Relaxed structures: C2/m TaSb2(001) on R-3c Al2O3(01-12)

5 cells of TaSb2(001) on 4 of Al2O3(01-12), with [100] along [01-1-1]; the film is strained by +3.5% and −0.1% in the plane and −1.2% along its normal. The learned potential PET-MAD placed the film on the substrate, for up to three pairs of terminations. DFT then relaxed up to 6 Å on each side of the interface, with the rest of the substrate held and the rest of the film rigid, and the same atoms of each slab alone.

The strained slab of C2/m TaSb2(001) alone (40 Sb and 20 Ta atoms), relaxed in r2SCAN+rVV10:
60
Lattice="0 10.229 0 -9.4981 -5.1145 0 0 0 25.6" pbc="T T F"
Sb -9.333 -3.294 6.726
Sb -7.433 1.82 6.726
Sb -3.633 1.821 6.726
Sb -5.533 6.935 6.726
Sb -1.734 6.935 6.726
Sb -7.431 -1.218 7.474
Sb -3.632 -1.218 7.474
Sb -9.331 3.897 7.474
Sb -5.532 3.897 7.474
Sb -1.732 3.897 7.474
Ta -9.331 -2.22 9.387
Ta -5.531 -2.22 9.387
Ta -7.431 2.894 9.387
Ta -3.632 2.894 9.387
Ta -1.732 8.009 9.387
Sb -9.327 0.714 9.896
Sb -5.528 0.714 9.896
Sb -1.729 0.714 9.897
Sb -7.428 5.828 9.896
Sb -3.628 5.829 9.896
Sb -7.426 -1.527 11.517
Sb -3.627 -1.527 11.517
Sb -9.325 3.588 11.517
Sb -5.526 3.587 11.517
Sb -1.727 3.587 11.517
Ta -9.324 -3.7 12.044
Ta -7.425 1.414 12.044
Ta -3.625 1.414 12.044
Ta -5.525 6.529 12.044
Ta -1.726 6.529 12.044
Sb -9.325 0.53 13.993
Sb -5.525 0.53 13.993
Sb -1.726 0.53 13.993
Sb -7.425 5.644 13.993
Sb -3.626 5.644 13.993
Sb -9.325 -2.222 14.517
Sb -5.526 -2.222 14.517
Sb -7.425 2.892 14.517
Sb -3.626 2.892 14.517
Sb -1.726 8.007 14.517
Ta -7.425 -3.096 16.482
Ta -9.325 2.018 16.482
Ta -5.525 2.018 16.482
Ta -1.726 2.019 16.482
Ta -3.626 7.133 16.482
Sb -7.426 -0.211 16.93
Sb -3.626 -0.211 16.93
Sb -9.325 4.904 16.93
Sb -5.526 4.904 16.93
Sb -1.727 4.904 16.93
Ta -9.325 0.616 18.814
Ta -5.526 0.616 18.814
Ta -1.726 0.616 18.814
Ta -7.425 5.73 18.814
Ta -3.626 5.73 18.814
Sb -9.326 -2.382 18.873
Sb -5.527 -2.382 18.873
Sb -7.426 2.732 18.873
Sb -3.627 2.732 18.873
Sb -1.728 7.847 18.873
